Relaxed structures: R3m MoS2(0001) on Fd-3m ZnAl2O4(111)

6 cells of MoS2(0001) on 2 of ZnAl2O4(111), with [10-10] along [1-10]; the film is strained by +3.6% and +3.6% in the plane and −1.6% along its normal. The learned potential PET-MAD placed the film on the substrate, for up to three pairs of terminations. DFT then relaxed up to 6 Å on each side of the interface, with the rest of the substrate held and the rest of the film rigid, and the same atoms of each slab alone.

The interface (32 Al, 24 Mo, 64 O, 48 S and 16 Zn atoms), relaxed in r2SCAN+rVV10:
184
Lattice="-2.85 4.9364 0 -8.5501 -4.9364 0 0 0 56" pbc="T T F"
Al -5.715 3.277 7.218
Zn -5.801 -3.349 7.802
Zn -2.774 1.69 7.871
O -2.883 -0.165 8.067
O -7 2.537 8.085
O -4.432 2.521 8.075
O -9.844 -2.392 8.29
O -7.229 -2.381 8.259
O -8.526 -0.133 8.262
O -0.029 -0.017 8.35
O -5.674 0.014 8.361
Al -8.518 -3.272 9.185
Al -9.942 -0.804 9.184
Al -7.149 -0.836 9.171
Al -4.36 -0.798 9.33
Al -1.331 -0.769 9.347
Al -5.722 1.559 9.332
O -2.847 -1.644 10.154
O -8.536 -1.638 10.252
O -7.304 -4.216 10.412
O -5.671 -1.467 10.435
O -1.295 0.715 10.432
O -6.956 0.76 10.438
O -4.398 0.752 10.407
O -2.877 3.458 10.433
Zn -5.745 -3.315 11.038
Zn -2.809 1.67 11.078
Al -8.531 -4.925 11.615
Al -5.725 -0.014 11.636
Zn -8.555 -1.647 12.152
Zn -2.846 -1.642 12.17
O -8.55 -3.478 12.864
O -10.137 -0.729 12.864
O -6.963 -0.729 12.864
O -4.437 -0.729 12.864
O -1.263 -0.729 12.864
O -5.7 1.459 12.864
O -5.7 -3.291 12.997
O -2.85 1.645 12.997
Al -7.125 -4.114 13.962
Al -5.7 -1.646 13.962
Al -7.125 0.823 13.962
Al -4.275 0.823 13.962
Al -1.425 0.823 13.962
Al -2.85 3.291 13.962
O -5.7 0 14.927
O 0 0 14.927
O -6.963 -2.562 15.059
O -4.437 -2.562 15.059
O -8.55 0.187 15.059
O -2.85 0.187 15.059
O -4.113 2.375 15.059
O -1.587 2.375 15.059
Zn -8.55 -1.645 15.707
Zn -2.85 -1.646 15.707
Al -5.7 -3.291 16.289
Al -2.85 1.645 16.289
Zn -5.7 0 16.871
Zn 0 0 16.871
O -6.963 -4.02 17.518
O -5.7 -1.833 17.518
O -7.287 0.916 17.518
O -4.113 0.916 17.518
O -1.587 0.916 17.518
O -2.85 3.104 17.518
O -8.55 -1.645 17.651
O -2.85 -1.646 17.651
Al -7.125 -2.468 18.616
Al -4.275 -2.468 18.616
Al -8.55 0 18.616
Al -2.85 0 18.616
Al -4.275 2.468 18.616
Al -1.425 2.468 18.616
O -5.7 -3.291 19.581
O -2.85 1.645 19.581
O -8.55 -3.104 19.713
O -9.813 -0.916 19.713
O -7.287 -0.916 19.713
O -4.113 -0.916 19.713
O -1.587 -0.916 19.713
O -5.7 1.833 19.713
Zn -8.546 -4.934 20.415
Zn -5.704 -0.002 20.38
Al -2.828 -1.633 20.927
Al -8.571 -1.659 20.955
Zn -5.737 -3.313 21.501
Zn -2.81 1.668 21.526
O -9.801 -2.369 22.191
O -7.272 -2.371 22.16
O -8.539 -0.177 22.16
O -2.86 -0.18 22.151
O -6.989 2.546 22.154
O -4.436 2.549 22.151
O -2.856 4.931 22.345
O -5.7 0 22.388
Al -7.203 -0.868 23.223
Al -4.201 -0.851 23.226
Al -5.686 1.722 23.226
Al -8.557 -3.302 23.388
Al -9.987 -0.825 23.384
Al -4.262 4.119 23.372
O -5.726 3.275 24.223
O -8.516 -1.627 24.256
O -1.329 0.744 24.334
O -10.086 0.757 24.315
O -2.868 3.409 24.333
O -5.677 -1.491 24.439
O -6.979 0.764 24.44
O -4.396 0.752 24.434
Zn -5.769 -3.331 24.896
Zn -2.769 1.689 24.894
Al -5.689 0.006 25.288
S -8.554 -1.683 27.405
S -2.835 1.623 27.443
S -5.689 3.28 27.432
S -2.842 4.901 27.393
S -8.559 1.62 27.455
S -5.702 -0.011 27.552
Mo -9.474 -3.32 28.937
Mo -9.507 -0.052 28.944
Mo -6.697 -1.698 28.971
Mo -3.748 -0.03 28.978
Mo -6.66 1.679 28.986
Mo -3.797 3.28 28.95
S -8.569 -1.684 30.483
S -5.701 -0.022 30.47
S -8.573 1.609 30.48
S -2.821 1.633 30.468
S -5.674 3.282 30.505
S -2.842 4.909 30.465
S -7.597 -3.316 33.508
S -4.747 -1.67 33.508
S -7.597 -0.025 33.508
S -1.897 -0.025 33.508
S -4.747 1.621 33.508
S -1.897 3.266 33.508
Mo -8.545 -1.671 35.032
Mo -5.695 -0.026 35.032
Mo -8.545 1.62 35.032
Mo -2.845 1.62 35.032
Mo -5.695 3.265 35.032
Mo -2.845 4.911 35.032
S -7.596 -3.318 36.556
S -4.746 -1.672 36.556
S -7.596 -0.027 36.556
S -1.896 -0.027 36.556
S -4.746 1.619 36.556
S -1.896 3.264 36.556
S -6.647 -1.67 39.612
S -9.497 -0.025 39.612
S -3.797 -0.025 39.612
S -6.647 1.621 39.612
S -0.947 1.621 39.612
S -3.797 3.266 39.612
Mo -7.595 -3.317 41.136
Mo -4.745 -1.671 41.136
Mo -7.595 -0.026 41.136
Mo -1.895 -0.026 41.136
Mo -4.745 1.62 41.136
Mo -1.895 3.265 41.136
S -6.646 -1.672 42.66
S -9.496 -0.027 42.66
S -3.796 -0.027 42.66
S -6.646 1.619 42.66
S -0.946 1.619 42.66
S -3.796 3.264 42.66
S -8.549 -1.667 45.675
S -5.699 -0.022 45.675
S -8.549 1.624 45.675
S -2.849 1.624 45.675
S -5.699 3.269 45.675
S -2.849 4.915 45.675
Mo -6.648 -1.67 47.199
Mo -9.498 -0.024 47.199
Mo -3.798 -0.024 47.199
Mo -6.648 1.621 47.199
Mo -0.948 1.621 47.199
Mo -3.798 3.267 47.199
S -8.548 -1.67 48.723
S -5.698 -0.024 48.723
S -8.548 1.621 48.723
S -2.848 1.621 48.723
S -5.698 3.267 48.723
S -2.848 4.912 48.723

The strained slab of R3m MoS2(0001) alone (24 Mo and 48 S atoms), relaxed in r2SCAN+rVV10:
72
Lattice="-2.85 4.9364 0 -8.5501 -4.9364 0 0 0 34.56" pbc="T T F"
S -8.547 -1.675 6.638
S -5.697 -0.03 6.638
S -8.547 1.616 6.638
S -2.847 1.616 6.638
S -5.697 3.261 6.638
S -2.847 4.907 6.638
Mo -6.647 -1.675 8.158
Mo -9.497 -0.03 8.158
Mo -3.797 -0.03 8.158
Mo -6.647 1.615 8.158
Mo -0.947 1.615 8.158
Mo -3.797 3.261 8.158
S -8.548 -1.675 9.677
S -5.698 -0.03 9.677
S -8.548 1.616 9.677
S -2.848 1.616 9.677
S -5.698 3.261 9.677
S -2.848 4.907 9.677
S -7.6 -3.32 12.707
S -4.75 -1.674 12.707
S -7.6 -0.029 12.707
S -1.9 -0.029 12.707
S -4.75 1.617 12.707
S -1.9 3.262 12.707
Mo -8.548 -1.675 14.231
Mo -5.698 -0.03 14.231
Mo -8.548 1.616 14.231
Mo -2.848 1.616 14.231
Mo -5.698 3.261 14.231
Mo -2.848 4.907 14.231
S -7.599 -3.322 15.755
S -4.749 -1.676 15.755
S -7.599 -0.031 15.755
S -1.899 -0.031 15.755
S -4.749 1.615 15.755
S -1.899 3.26 15.755
S -6.65 -1.674 18.81
S -9.5 -0.029 18.81
S -3.8 -0.029 18.81
S -6.65 1.617 18.81
S -0.95 1.617 18.81
S -3.8 3.262 18.81
Mo -7.598 -3.321 20.334
Mo -4.748 -1.675 20.334
Mo -7.598 -0.03 20.334
Mo -1.898 -0.03 20.334
Mo -4.748 1.616 20.334
Mo -1.898 3.261 20.334
S -6.649 -1.676 21.859
S -9.499 -0.031 21.859
S -3.799 -0.031 21.859
S -6.649 1.615 21.859
S -0.949 1.615 21.859
S -3.799 3.26 21.859
S -8.552 -1.671 24.874
S -5.702 -0.026 24.874
S -8.552 1.62 24.874
S -2.852 1.62 24.874
S -5.702 3.265 24.874
S -2.852 4.911 24.874
Mo -6.651 -1.674 26.398
Mo -9.501 -0.028 26.398
Mo -3.801 -0.028 26.398
Mo -6.651 1.617 26.398
Mo -0.951 1.617 26.398
Mo -3.801 3.263 26.398
S -8.551 -1.674 27.922
S -5.701 -0.028 27.922
S -8.551 1.617 27.922
S -2.851 1.617 27.922
S -5.701 3.263 27.922
S -2.851 4.908 27.922
